Relaxed structures from a DFT study of an adlayer of atomic F on Ni-terminated δ-Ni2Si(100) (axes b < a < c)

They can include metastable forms and reference structures, such as a clean host or a free molecule. Learned potentials proposed many of the starting structures, and made any amorphous part.

A slab (FNi48Si24), relaxed in rev-vdW-DF2 with the first 32 atoms held:
73
Lattice="10.2355 0 0 -0.551 10.2207 0 0 0 22.5" pbc="T T F"
Ni 0.311 1.679 6
Ni 7.85 4.234 6
Ni 5.154 6.789 6
Ni 2.457 9.344 6
Ni 4.737 0.949 6.646
Ni 2.041 3.504 6.646
Ni 9.58 6.059 6.646
Ni 6.883 8.614 6.646
Si 9.008 0.055 6.872
Si 6.311 2.61 6.872
Si 3.615 5.165 6.872
Si 0.918 7.72 6.872
Si 2.542 1.332 7.232
Si -0.155 3.887 7.232
Si 7.384 6.443 7.232
Si 4.687 8.998 7.232
Ni 8.507 2.226 7.459
Ni 5.81 4.782 7.459
Ni 3.114 7.337 7.459
Ni 0.417 9.892 7.459
Ni 6.777 0.401 8.104
Ni 4.081 2.956 8.104
Ni 1.384 5.511 8.104
Ni 8.923 8.067 8.104
Ni 0.762 2.154 8.508
Ni 8.3 4.709 8.508
Ni 5.604 7.264 8.508
Ni 2.907 9.819 8.508
Ni 9.268 0.329 9.154
Ni 6.571 2.884 9.154
Ni 3.874 5.439 9.154
Ni 1.178 7.994 9.154
Si 4.996 1.223 9.351
Si 2.294 3.78 9.357
Si 9.842 6.327 9.357
Si 7.143 8.887 9.351
Si 8.73 2.462 9.777
Si 6.048 5.012 9.793
Si 3.342 7.577 9.785
Si 0.635 10.141 9.793
Ni 2.774 1.584 9.924
Ni 0.077 4.132 9.948
Ni 7.623 6.688 9.924
Ni 4.914 9.236 9.925
Ni 7.168 0.813 10.519
Ni 4.487 3.403 10.541
Ni 1.803 5.954 10.527
Ni 9.346 8.496 10.541
Ni 5.205 6.815 11.041
Ni 2.481 9.396 11.041
Ni 0.355 1.767 11.056
Ni 7.936 4.282 11.056
Ni 4.697 0.922 11.581
Ni 1.996 3.508 11.603
Ni 9.587 6.014 11.603
Ni 6.859 8.572 11.581
Ni 8.438 2.154 12.123
Ni 5.813 4.74 12.205
Ni 3.108 7.33 12.186
Ni 0.376 9.892 12.204
Si 2.509 1.346 12.257
Si 6.223 2.525 12.28
Si 3.586 5.104 12.271
Si 7.4 6.41 12.257
Si 0.859 7.688 12.272
Si 4.675 8.985 12.256
Si 8.377 10.183 12.28
Si -0.167 3.874 12.42
Ni 6.731 0.352 12.898
Ni 4.04 2.925 12.906
Ni 1.428 5.558 12.871
Ni 8.895 8.024 12.906
F 9.802 3.592 14.028

A slab (F4Ni48Si24), relaxed in rev-vdW-DF2 with the first 32 atoms held:
76
Lattice="10.2355 0 0 -0.551 10.2207 0 0 0 22.5" pbc="T T F"
Ni 0.311 1.679 6
Ni 7.85 4.234 6
Ni 5.154 6.789 6
Ni 2.457 9.344 6
Ni 4.737 0.949 6.646
Ni 2.041 3.504 6.646
Ni 9.58 6.059 6.646
Ni 6.883 8.614 6.646
Si 9.008 0.055 6.872
Si 6.311 2.61 6.872
Si 3.615 5.165 6.872
Si 0.918 7.72 6.872
Si 2.542 1.332 7.232
Si -0.155 3.887 7.232
Si 7.384 6.443 7.232
Si 4.687 8.998 7.232
Ni 8.507 2.226 7.459
Ni 5.81 4.782 7.459
Ni 3.114 7.337 7.459
Ni 0.417 9.892 7.459
Ni 6.777 0.401 8.104
Ni 4.081 2.956 8.104
Ni 1.384 5.511 8.104
Ni 8.923 8.067 8.104
Ni 0.762 2.154 8.508
Ni 8.3 4.709 8.508
Ni 5.604 7.264 8.508
Ni 2.907 9.819 8.508
Ni 9.268 0.329 9.154
Ni 6.571 2.884 9.154
Ni 3.874 5.439 9.154
Ni 1.178 7.994 9.154
Si 4.99 1.215 9.375
Si 2.293 3.77 9.374
Si 9.832 6.325 9.374
Si 7.135 8.88 9.375
Si 8.747 2.48 9.761
Si 6.05 5.034 9.761
Si 3.353 7.589 9.761
Si 0.657 10.145 9.761
Ni 2.776 1.579 9.957
Ni 0.079 4.134 9.956
Ni 7.618 6.689 9.957
Ni 4.921 9.245 9.958
Ni 7.174 0.821 10.513
Ni 4.479 3.375 10.513
Ni 1.781 5.931 10.513
Ni 9.32 8.486 10.513
Ni 0.406 1.778 11.056
Ni 7.945 4.334 11.056
Ni 5.247 6.888 11.055
Ni 2.551 9.443 11.055
Ni 4.715 0.926 11.641
Ni 2.018 3.481 11.64
Ni 9.558 6.036 11.64
Ni 6.861 8.59 11.64
Ni 8.506 2.225 12.07
Ni 5.809 4.78 12.07
Ni 3.113 7.335 12.071
Ni 0.416 9.891 12.07
Si 8.981 0.026 12.209
Si 6.284 2.581 12.209
Si 3.588 5.136 12.209
Si 0.892 7.692 12.208
Si 2.562 1.355 12.472
Si -0.134 3.91 12.472
Si 7.406 6.464 12.471
Si 4.708 9.021 12.471
Ni 6.841 0.468 12.862
Ni 4.144 3.024 12.862
Ni 1.448 5.579 12.862
Ni 8.987 8.134 12.862
F 2.305 1.085 14.075
F 9.846 3.64 14.075
F 7.15 6.193 14.075
F 4.449 8.748 14.073

A slab (F4Ni48Si24), relaxed in rev-vdW-DF2 with the first 32 atoms held:
76
Lattice="10.2355 0 0 -0.551 10.2207 0 0 0 22.5" pbc="T T F"
Ni 0.311 1.679 6
Ni 7.85 4.234 6
Ni 5.154 6.789 6
Ni 2.457 9.344 6
Ni 4.737 0.949 6.646
Ni 2.041 3.504 6.646
Ni 9.58 6.059 6.646
Ni 6.883 8.614 6.646
Si 9.008 0.055 6.872
Si 6.311 2.61 6.872
Si 3.615 5.165 6.872
Si 0.918 7.72 6.872
Si 2.542 1.332 7.232
Si -0.155 3.887 7.232
Si 7.384 6.443 7.232
Si 4.687 8.998 7.232
Ni 8.507 2.226 7.459
Ni 5.81 4.782 7.459
Ni 3.114 7.337 7.459
Ni 0.417 9.892 7.459
Ni 6.777 0.401 8.104
Ni 4.081 2.956 8.104
Ni 1.384 5.511 8.104
Ni 8.923 8.067 8.104
Ni 0.762 2.154 8.508
Ni 8.3 4.709 8.508
Ni 5.604 7.264 8.508
Ni 2.907 9.819 8.508
Ni 9.268 0.329 9.154
Ni 6.571 2.884 9.154
Ni 3.874 5.439 9.154
Ni 1.178 7.994 9.154
Si 4.989 1.215 9.369
Si 2.293 3.77 9.369
Si 9.832 6.325 9.369
Si 7.135 8.88 9.369
Si 8.747 2.48 9.76
Si 6.05 5.035 9.759
Si 3.354 7.59 9.759
Si 0.657 10.145 9.759
Ni 2.776 1.58 9.955
Ni 0.08 4.135 9.955
Ni 7.619 6.69 9.956
Ni 4.922 9.245 9.955
Ni 7.174 0.82 10.514
Ni 4.478 3.376 10.514
Ni 1.782 5.931 10.514
Ni 9.32 8.486 10.514
Ni 0.409 1.782 11.054
Ni 7.948 4.337 11.054
Ni 5.251 6.891 11.054
Ni 2.554 9.447 11.055
Ni 4.72 0.932 11.636
Ni 2.023 3.486 11.635
Ni 9.563 6.041 11.636
Ni 6.866 8.595 11.636
Ni 8.509 2.228 12.069
Ni 5.813 4.785 12.069
Ni 3.116 7.339 12.069
Ni 0.42 9.895 12.069
Si 8.985 0.03 12.206
Si 6.289 2.586 12.209
Si 3.592 5.141 12.203
Si 0.896 7.697 12.207
Si 2.567 1.358 12.466
Si -0.13 3.914 12.465
Si 7.41 6.467 12.467
Si 4.711 9.025 12.466
Ni 6.844 0.471 12.864
Ni 4.148 3.028 12.864
Ni 1.452 5.582 12.864
Ni 8.991 8.138 12.864
F 2.322 1.098 14.073
F 9.854 3.649 14.07
F 7.164 6.207 14.074
F 4.461 8.763 14.072

A slab (F4Ni48Si24), relaxed in rev-vdW-DF2 with the first 32 atoms held:
76
Lattice="10.2355 0 0 -0.551 10.2207 0 0 0 22.5" pbc="T T F"
Ni 0.311 1.679 6
Ni 7.85 4.234 6
Ni 5.154 6.789 6
Ni 2.457 9.344 6
Ni 4.737 0.949 6.646
Ni 2.041 3.504 6.646
Ni 9.58 6.059 6.646
Ni 6.883 8.614 6.646
Si 9.008 0.055 6.872
Si 6.311 2.61 6.872
Si 3.615 5.165 6.872
Si 0.918 7.72 6.872
Si 2.542 1.332 7.232
Si -0.155 3.887 7.232
Si 7.384 6.443 7.232
Si 4.687 8.998 7.232
Ni 8.507 2.226 7.459
Ni 5.81 4.782 7.459
Ni 3.114 7.337 7.459
Ni 0.417 9.892 7.459
Ni 6.777 0.401 8.104
Ni 4.081 2.956 8.104
Ni 1.384 5.511 8.104
Ni 8.923 8.067 8.104
Ni 0.762 2.154 8.508
Ni 8.3 4.709 8.508
Ni 5.604 7.264 8.508
Ni 2.907 9.819 8.508
Ni 9.268 0.329 9.154
Ni 6.571 2.884 9.154
Ni 3.874 5.439 9.154
Ni 1.178 7.994 9.154
Si 4.989 1.215 9.371
Si 2.293 3.77 9.37
Si 9.832 6.325 9.37
Si 7.135 8.88 9.37
Si 8.747 2.48 9.759
Si 6.051 5.035 9.759
Si 3.354 7.591 9.759
Si 0.658 10.146 9.759
Ni 2.776 1.58 9.956
Ni 0.08 4.135 9.955
Ni 7.619 6.69 9.955
Ni 4.922 9.245 9.956
Ni 7.175 0.821 10.514
Ni 4.478 3.376 10.514
Ni 1.782 5.931 10.514
Ni 9.321 8.486 10.514
Ni 0.408 1.782 11.054
Ni 7.948 4.337 11.054
Ni 5.251 6.891 11.054
Ni 2.554 9.446 11.054
Ni 4.718 0.929 11.638
Ni 2.022 3.485 11.637
Ni 9.561 6.04 11.637
Ni 6.865 8.595 11.637
Ni 8.508 2.229 12.067
Ni 5.813 4.783 12.068
Ni 3.116 7.339 12.068
Ni 0.419 9.894 12.068
Si 8.985 0.03 12.205
Si 6.287 2.584 12.207
Si 3.592 5.141 12.205
Si 0.894 7.695 12.206
Si 2.565 1.358 12.468
Si -0.131 3.913 12.468
Si 7.408 6.468 12.468
Si 4.713 9.022 12.468
Ni 6.845 0.471 12.863
Ni 4.147 3.027 12.863
Ni 1.451 5.582 12.864
Ni 8.99 8.137 12.864
F 2.314 1.097 14.074
F 9.855 3.647 14.074
F 7.156 6.205 14.074
F 4.465 8.758 14.074

A slab (F6Ni48Si24), relaxed in rev-vdW-DF2 with the first 32 atoms held:
78
Lattice="10.2355 0 0 -0.551 10.2207 0 0 0 22.5" pbc="T T F"
Ni 0.311 1.679 6
Ni 7.85 4.234 6
Ni 5.154 6.789 6
Ni 2.457 9.344 6
Ni 4.737 0.949 6.646
Ni 2.041 3.504 6.646
Ni 9.58 6.059 6.646
Ni 6.883 8.614 6.646
Si 9.008 0.055 6.872
Si 6.311 2.61 6.872
Si 3.615 5.165 6.872
Si 0.918 7.72 6.872
Si 2.542 1.332 7.232
Si -0.155 3.887 7.232
Si 7.384 6.443 7.232
Si 4.687 8.998 7.232
Ni 8.507 2.226 7.459
Ni 5.81 4.782 7.459
Ni 3.114 7.337 7.459
Ni 0.417 9.892 7.459
Ni 6.777 0.401 8.104
Ni 4.081 2.956 8.104
Ni 1.384 5.511 8.104
Ni 8.923 8.067 8.104
Ni 0.762 2.154 8.508
Ni 8.3 4.709 8.508
Ni 5.604 7.264 8.508
Ni 2.907 9.819 8.508
Ni 9.268 0.329 9.154
Ni 6.571 2.884 9.154
Ni 3.874 5.439 9.154
Ni 1.178 7.994 9.154
Si 4.991 1.216 9.318
Si 9.833 6.326 9.318
Si 2.296 3.774 9.443
Si 7.139 8.884 9.443
Si 8.76 2.456 9.772
Si 6.026 5.047 9.772
Si 3.367 7.566 9.772
Si 0.633 10.157 9.772
Ni 2.786 1.566 9.926
Ni 0.066 4.144 9.926
Ni 7.628 6.676 9.926
Ni 4.908 9.254 9.926
Ni 7.115 0.832 10.502
Ni 4.493 3.316 10.502
Ni 1.722 5.942 10.502
Ni 9.335 8.427 10.502
Ni 0.531 1.911 11.041
Ni 5.373 7.021 11.041
Ni 7.866 4.25 11.095
Ni 2.473 9.361 11.095
Ni 4.67 0.877 11.558
Ni 9.512 5.988 11.558
Ni 2.128 3.596 11.735
Ni 6.971 8.707 11.735
Ni 8.6 2.03 12.064
Si 6.368 2.67 12.091
Ni 5.609 4.864 12.064
Ni 3.207 7.14 12.064
Si 0.974 7.779 12.09
Ni 0.216 9.974 12.064
Si 2.513 1.315 12.417
Si -0.17 3.858 12.417
Si 7.356 6.426 12.417
Si 4.672 8.968 12.417
Ni 6.728 0.537 12.816
Ni 4.219 2.914 12.816
Ni 1.334 5.648 12.816
Ni 9.062 8.024 12.817
Si 3.549 5.096 13.125
Si 8.392 10.206 13.125
F 2.353 1.09 14.034
F 9.85 3.686 14.034
F 7.194 6.2 14.034
F 4.456 8.796 14.034
F 9.086 0.137 14.741
F 3.692 5.247 14.741

A slab (F6Ni48Si24), relaxed in rev-vdW-DF2 with the first 32 atoms held:
78
Lattice="10.2355 0 0 -0.551 10.2207 0 0 0 22.5" pbc="T T F"
Ni 0.311 1.679 6
Ni 7.85 4.234 6
Ni 5.154 6.789 6
Ni 2.457 9.344 6
Ni 4.737 0.949 6.646
Ni 2.041 3.504 6.646
Ni 9.58 6.059 6.646
Ni 6.883 8.614 6.646
Si 9.008 0.055 6.872
Si 6.311 2.61 6.872
Si 3.615 5.165 6.872
Si 0.918 7.72 6.872
Si 2.542 1.332 7.232
Si -0.155 3.887 7.232
Si 7.384 6.443 7.232
Si 4.687 8.998 7.232
Ni 8.507 2.226 7.459
Ni 5.81 4.782 7.459
Ni 3.114 7.337 7.459
Ni 0.417 9.892 7.459
Ni 6.777 0.401 8.104
Ni 4.081 2.956 8.104
Ni 1.384 5.511 8.104
Ni 8.923 8.067 8.104
Ni 0.762 2.154 8.508
Ni 8.3 4.709 8.508
Ni 5.604 7.264 8.508
Ni 2.907 9.819 8.508
Ni 9.268 0.329 9.154
Ni 6.571 2.884 9.154
Ni 3.874 5.439 9.154
Ni 1.178 7.994 9.154
Si 4.991 1.216 9.319
Si 9.833 6.326 9.319
Si 2.297 3.774 9.441
Si 7.139 8.884 9.442
Si 8.759 2.455 9.774
Si 6.025 5.046 9.774
Si 3.366 7.566 9.774
Si 0.632 10.156 9.774
Ni 2.785 1.566 9.925
Ni 0.066 4.142 9.926
Ni 7.627 6.676 9.926
Ni 4.908 9.252 9.926
Ni 7.114 0.831 10.502
Ni 4.492 3.316 10.502
Ni 1.721 5.941 10.501
Ni 9.334 8.426 10.502
Ni 0.528 1.907 11.04
Ni 5.37 7.017 11.04
Ni 7.864 4.248 11.097
Ni 2.47 9.359 11.097
Ni 4.667 0.875 11.557
Ni 9.509 5.985 11.558
Ni 2.125 3.593 11.733
Ni 6.967 8.703 11.733
Ni 8.596 2.028 12.066
Si 6.363 2.664 12.088
Ni 5.608 4.859 12.066
Ni 3.202 7.139 12.066
Si 0.97 7.775 12.088
Ni 0.214 9.97 12.066
Si 2.51 1.312 12.416
Si -0.172 3.855 12.416
Si 7.352 6.423 12.417
Si 4.669 8.965 12.417
Ni 6.725 0.533 12.816
Ni 4.216 2.911 12.816
Ni 1.332 5.644 12.816
Ni 9.058 8.021 12.816
Si 3.546 5.093 13.125
Si 8.388 10.203 13.126
F 2.35 1.093 14.034
F 9.85 3.681 14.034
F 7.192 6.202 14.035
F 4.457 8.792 14.034
F 9.077 0.128 14.743
F 3.685 5.239 14.742

A slab (F6Ni48Si24), relaxed in rev-vdW-DF2 with the first 32 atoms held:
78
Lattice="10.2355 0 0 -0.551 10.2207 0 0 0 22.5" pbc="T T F"
Ni 0.311 1.679 6
Ni 7.85 4.234 6
Ni 5.154 6.789 6
Ni 2.457 9.344 6
Ni 4.737 0.949 6.646
Ni 2.041 3.504 6.646
Ni 9.58 6.059 6.646
Ni 6.883 8.614 6.646
Si 9.008 0.055 6.872
Si 6.311 2.61 6.872
Si 3.615 5.165 6.872
Si 0.918 7.72 6.872
Si 2.542 1.332 7.232
Si -0.155 3.887 7.232
Si 7.384 6.443 7.232
Si 4.687 8.998 7.232
Ni 8.507 2.226 7.459
Ni 5.81 4.782 7.459
Ni 3.114 7.337 7.459
Ni 0.417 9.892 7.459
Ni 6.777 0.401 8.104
Ni 4.081 2.956 8.104
Ni 1.384 5.511 8.104
Ni 8.923 8.067 8.104
Ni 0.762 2.154 8.508
Ni 8.3 4.709 8.508
Ni 5.604 7.264 8.508
Ni 2.907 9.819 8.508
Ni 9.268 0.329 9.154
Ni 6.571 2.884 9.154
Ni 3.874 5.439 9.154
Ni 1.178 7.994 9.154
Si 4.99 1.216 9.318
Si 9.833 6.326 9.317
Si 2.296 3.774 9.443
Si 7.139 8.884 9.443
Si 8.759 2.455 9.774
Si 6.025 5.046 9.774
Si 3.366 7.566 9.774
Si 0.632 10.156 9.774
Ni 2.785 1.565 9.927
Ni 0.065 4.142 9.926
Ni 7.628 6.676 9.925
Ni 4.908 9.254 9.924
Ni 7.115 0.831 10.502
Ni 4.492 3.316 10.502
Ni 1.721 5.941 10.501
Ni 9.334 8.426 10.502
Ni 0.528 1.908 11.042
Ni 5.374 7.021 11.04
Ni 7.863 4.251 11.098
Ni 2.473 9.358 11.098
Ni 4.669 0.875 11.556
Ni 9.511 5.987 11.556
Ni 2.126 3.594 11.735
Ni 6.97 8.707 11.735
Ni 8.596 2.031 12.066
Si 6.364 2.668 12.088
Ni 5.604 4.863 12.066
Ni 3.206 7.135 12.066
Si 0.973 7.775 12.088
Ni 0.217 9.97 12.065
Si 2.511 1.312 12.416
Si -0.173 3.856 12.416
Si 7.353 6.423 12.414
Si 4.67 8.966 12.415
Ni 6.726 0.536 12.818
Ni 4.217 2.91 12.817
Ni 1.332 5.645 12.817
Ni 9.06 8.022 12.817
Si 3.544 5.09 13.131
Si 8.391 10.206 13.125
F 2.356 1.092 14.035
F 9.851 3.691 14.035
F 7.199 6.204 14.033
F 4.46 8.798 14.034
F 9.085 0.133 14.742
F 3.681 5.235 14.748

A slab (F8Ni48Si24), relaxed in rev-vdW-DF2 with the first 32 atoms held:
80
Lattice="10.2355 0 0 -0.551 10.2207 0 0 0 22.5" pbc="T T F"
Ni 0.311 1.679 6
Ni 7.85 4.234 6
Ni 5.154 6.789 6
Ni 2.457 9.344 6
Ni 4.737 0.949 6.646
Ni 2.041 3.504 6.646
Ni 9.58 6.059 6.646
Ni 6.883 8.614 6.646
Si 9.008 0.055 6.872
Si 6.311 2.61 6.872
Si 3.615 5.165 6.872
Si 0.918 7.72 6.872
Si 2.542 1.332 7.232
Si -0.155 3.887 7.232
Si 7.384 6.443 7.232
Si 4.687 8.998 7.232
Ni 8.507 2.226 7.459
Ni 5.81 4.782 7.459
Ni 3.114 7.337 7.459
Ni 0.417 9.892 7.459
Ni 6.777 0.401 8.104
Ni 4.081 2.956 8.104
Ni 1.384 5.511 8.104
Ni 8.923 8.067 8.104
Ni 0.762 2.154 8.508
Ni 8.3 4.709 8.508
Ni 5.604 7.264 8.508
Ni 2.907 9.819 8.508
Ni 9.268 0.329 9.154
Ni 6.571 2.884 9.154
Ni 3.874 5.439 9.154
Ni 1.178 7.994 9.154
Si 2.306 3.784 9.337
Si 7.149 8.895 9.337
Si 4.991 1.217 9.428
Si 9.834 6.327 9.428
Si 8.722 2.461 9.794
Si 6.033 5.008 9.795
Si 3.328 7.571 9.794
Si 0.64 10.119 9.794
Ni 2.751 1.582 9.899
Ni 0.083 4.11 9.899
Ni 7.593 6.692 9.899
Ni 4.926 9.22 9.899
Ni 7.156 0.762 10.495
Ni 4.421 3.353 10.496
Ni 1.762 5.872 10.495
Ni 9.263 8.464 10.495
Ni 8.092 4.489 11.012
Ni 2.699 9.6 11.012
Ni 0.274 1.639 11.187
Ni 5.115 6.748 11.187
Ni 1.915 3.372 11.53
Ni 6.757 8.481 11.529
Ni 4.844 1.06 11.718
Ni 9.685 6.171 11.717
Ni 8.234 2.341 12.068
Ni 5.94 4.514 12.068
Ni 2.839 7.452 12.068
Ni 0.547 9.625 12.068
Si 2.539 1.277 12.396
Si -0.209 3.882 12.397
Si 7.381 6.388 12.396
Si 4.633 8.992 12.396
Ni 7.073 0.29 12.761
Ni 3.956 3.243 12.761
Ni 1.677 5.402 12.761
Ni 8.796 8.355 12.761
Si 9.391 0.459 12.934
Si 3.996 5.568 12.933
Si 6.146 2.434 13.101
Si 0.751 7.546 13.102
F 2.471 1.157 14.024
F 9.91 3.808 14.024
F 7.313 6.267 14.023
F 4.516 8.917 14.023
F 9.767 0.855 14.458
F 4.371 5.963 14.457
F 6.141 2.429 14.723
F 0.746 7.54 14.723

A slab (F8Ni48Si24), relaxed in rev-vdW-DF2 with the first 32 atoms held:
80
Lattice="10.2355 0 0 -0.551 10.2207 0 0 0 22.5" pbc="T T F"
Ni 0.311 1.679 6
Ni 7.85 4.234 6
Ni 5.154 6.789 6
Ni 2.457 9.344 6
Ni 4.737 0.949 6.646
Ni 2.041 3.504 6.646
Ni 9.58 6.059 6.646
Ni 6.883 8.614 6.646
Si 9.008 0.055 6.872
Si 6.311 2.61 6.872
Si 3.615 5.165 6.872
Si 0.918 7.72 6.872
Si 2.542 1.332 7.232
Si -0.155 3.887 7.232
Si 7.384 6.443 7.232
Si 4.687 8.998 7.232
Ni 8.507 2.226 7.459
Ni 5.81 4.782 7.459
Ni 3.114 7.337 7.459
Ni 0.417 9.892 7.459
Ni 6.777 0.401 8.104
Ni 4.081 2.956 8.104
Ni 1.384 5.511 8.104
Ni 8.923 8.067 8.104
Ni 0.762 2.154 8.508
Ni 8.3 4.709 8.508
Ni 5.604 7.264 8.508
Ni 2.907 9.819 8.508
Ni 9.268 0.329 9.154
Ni 6.571 2.884 9.154
Ni 3.874 5.439 9.154
Ni 1.178 7.994 9.154
Si 2.307 3.783 9.332
Si 7.148 8.896 9.342
Si 4.991 1.217 9.43
Si 9.834 6.327 9.428
Si 8.719 2.461 9.796
Si 6.035 5.009 9.794
Si 3.33 7.571 9.792
Si 0.637 10.119 9.796
Ni 2.751 1.58 9.898
Ni 0.084 4.111 9.896
Ni 7.594 6.695 9.898
Ni 4.925 9.22 9.905
Ni 7.152 0.763 10.497
Ni 4.419 3.356 10.494
Ni 1.766 5.871 10.494
Ni 9.265 8.461 10.497
Ni 8.098 4.494 11.01
Ni 2.692 9.596 11.014
Ni 0.257 1.637 11.186
Ni 5.133 6.753 11.187
Ni 1.906 3.365 11.52
Ni 6.766 8.491 11.538
Ni 4.827 1.067 11.719
Ni 9.701 6.163 11.717
Ni 8.215 2.347 12.07
Ni 5.947 4.51 12.067
Ni 2.858 7.445 12.064
Ni 0.537 9.632 12.068
Si 2.527 1.283 12.398
Si -0.209 3.873 12.394
Si 7.391 6.385 12.397
Si 4.63 8.998 12.402
Ni 7.047 0.301 12.762
Ni 3.941 3.265 12.759
Ni 1.706 5.39 12.76
Ni 8.811 8.335 12.761
Si 9.368 0.449 12.925
Si 4.021 5.581 12.942
Si 6.126 2.439 13.108
Si 0.775 7.542 13.09
F 2.456 1.168 14.025
F 9.917 3.804 14.021
F 7.324 6.267 14.024
F 4.511 8.92 14.03
F 9.746 0.844 14.45
F 4.402 5.978 14.463
F 6.116 2.434 14.729
F 0.77 7.538 14.712

A slab (F8Ni48Si24), relaxed in rev-vdW-DF2 with the first 32 atoms held:
80
Lattice="10.2355 0 0 -0.551 10.2207 0 0 0 22.5" pbc="T T F"
Ni 0.311 1.679 6
Ni 7.85 4.234 6
Ni 5.154 6.789 6
Ni 2.457 9.344 6
Ni 4.737 0.949 6.646
Ni 2.041 3.504 6.646
Ni 9.58 6.059 6.646
Ni 6.883 8.614 6.646
Si 9.008 0.055 6.872
Si 6.311 2.61 6.872
Si 3.615 5.165 6.872
Si 0.918 7.72 6.872
Si 2.542 1.332 7.232
Si -0.155 3.887 7.232
Si 7.384 6.443 7.232
Si 4.687 8.998 7.232
Ni 8.507 2.226 7.459
Ni 5.81 4.782 7.459
Ni 3.114 7.337 7.459
Ni 0.417 9.892 7.459
Ni 6.777 0.401 8.104
Ni 4.081 2.956 8.104
Ni 1.384 5.511 8.104
Ni 8.923 8.067 8.104
Ni 0.762 2.154 8.508
Ni 8.3 4.709 8.508
Ni 5.604 7.264 8.508
Ni 2.907 9.819 8.508
Ni 9.268 0.329 9.154
Ni 6.571 2.884 9.154
Ni 3.874 5.439 9.154
Ni 1.178 7.994 9.154
Si 2.307 3.785 9.336
Si 7.149 8.894 9.337
Si 4.991 1.218 9.428
Si 9.834 6.327 9.43
Si 8.722 2.461 9.794
Si 6.033 5.01 9.794
Si 3.329 7.572 9.794
Si 0.64 10.118 9.794
Ni 2.751 1.583 9.899
Ni 0.084 4.11 9.898
Ni 7.594 6.693 9.899
Ni 4.927 9.221 9.899
Ni 7.155 0.762 10.496
Ni 4.421 3.355 10.496
Ni 1.763 5.872 10.495
Ni 9.264 8.463 10.496
Ni 8.093 4.49 11.012
Ni 2.701 9.602 11.011
Ni 0.272 1.635 11.187
Ni 5.119 6.757 11.187
Ni 1.913 3.369 11.528
Ni 6.763 8.488 11.531
Ni 4.841 1.066 11.718
Ni 9.69 6.168 11.719
Ni 8.234 2.341 12.066
Ni 5.94 4.521 12.067
Ni 2.84 7.455 12.068
Ni 0.549 9.622 12.068
Si 2.537 1.28 12.395
Si -0.207 3.879 12.396
Si 7.385 6.391 12.397
Si 4.634 8.996 12.397
Ni 7.063 0.297 12.761
Ni 3.952 3.256 12.762
Ni 1.689 5.399 12.761
Ni 8.804 8.348 12.761
Si 9.386 0.452 12.928
Si 4.005 5.58 12.938
Si 6.144 2.444 13.1
Si 0.757 7.541 13.103
F 2.47 1.161 14.022
F 9.912 3.806 14.023
F 7.314 6.271 14.024
F 4.518 8.919 14.024
F 9.759 0.847 14.453
F 4.382 5.979 14.46
F 6.14 2.44 14.721
F 0.752 7.535 14.724

A slab (F10Ni48Si24), relaxed in rev-vdW-DF2 with the first 32 atoms held:
82
Lattice="10.2355 0 0 -0.551 10.2207 0 0 0 22.5" pbc="T T F"
Ni 0.311 1.679 6
Ni 7.85 4.234 6
Ni 5.154 6.789 6
Ni 2.457 9.344 6
Ni 4.737 0.949 6.646
Ni 2.041 3.504 6.646
Ni 9.58 6.059 6.646
Ni 6.883 8.614 6.646
Si 9.008 0.055 6.872
Si 6.311 2.61 6.872
Si 3.615 5.165 6.872
Si 0.918 7.72 6.872
Si 2.542 1.332 7.232
Si -0.155 3.887 7.232
Si 7.384 6.443 7.232
Si 4.687 8.998 7.232
Ni 8.507 2.226 7.459
Ni 5.81 4.782 7.459
Ni 3.114 7.337 7.459
Ni 0.417 9.892 7.459
Ni 6.777 0.401 8.104
Ni 4.081 2.956 8.104
Ni 1.384 5.511 8.104
Ni 8.923 8.067 8.104
Ni 0.762 2.154 8.508
Ni 8.3 4.709 8.508
Ni 5.604 7.264 8.508
Ni 2.907 9.819 8.508
Ni 9.268 0.329 9.154
Ni 6.571 2.884 9.154
Ni 3.874 5.439 9.154
Ni 1.178 7.994 9.154
Si 2.316 3.794 9.412
Si 5.008 1.18 9.505
Si 9.796 6.341 9.505
Si 7.166 8.913 9.561
Si 8.772 2.483 9.752
Si 6.061 5.011 9.79
Si 3.329 7.599 9.79
Si 0.66 10.17 9.753
Ni 2.782 1.626 9.938
Ni 0.126 4.143 9.94
Ni 7.549 6.71 10.026
Ni 4.946 9.177 10.024
Ni 7.172 0.832 10.463
Ni 4.482 3.37 10.495
Ni 1.775 5.935 10.495
Ni 9.332 8.483 10.463
Ni 8.099 4.45 10.932
Ni 2.661 9.606 10.932
Ni 4.981 6.608 11.091
Ni 0.443 1.815 11.176
Ni 2.058 3.521 11.685
Ni 6.529 8.241 11.822
Ni 4.994 0.774 11.86
Ni 9.392 6.304 11.859
Ni 8.388 2.367 12.011
Ni 0.566 9.777 12.011
Ni 5.922 4.463 12.052
Ni 2.788 7.433 12.053
Si 2.689 1.182 12.509
Si 9.923 4.026 12.51
Si 3.682 5.236 12.616
Ni 7.445 0.257 12.673
Ni 4.144 2.917 12.715
Ni 1.341 5.572 12.715
Ni 8.744 8.724 12.672
Si 9.647 0.727 13.029
Si 6.339 2.314 13.035
Si 0.621 7.729 13.037
Si 7.561 6.788 13.215
Si 5.023 9.194 13.216
F 6.77 5.413 13.7
F 3.693 8.328 13.701
F 2.55 1.031 14.131
F 9.781 3.879 14.132
F 3.943 5.511 14.212
F 9.993 1.091 14.553
F 6.46 2.465 14.642
F 0.764 7.859 14.644
F 7.912 7.287 14.717
F 5.502 9.571 14.718
